Relaxed crystal structures

InGaTe (Cmcm), relaxed in r2SCAN+rVV10:
{"group": "Cmcm", "cell": {"a": 4.052, "b": 21.062, "c": 4.162}, "sites": [["In", "4c", 0, 0.2195, 0.25], ["Ga", "4c", 0, 0.4689, 0.25], ["Te", "4c", 0, 0.8873, 0.25]]}
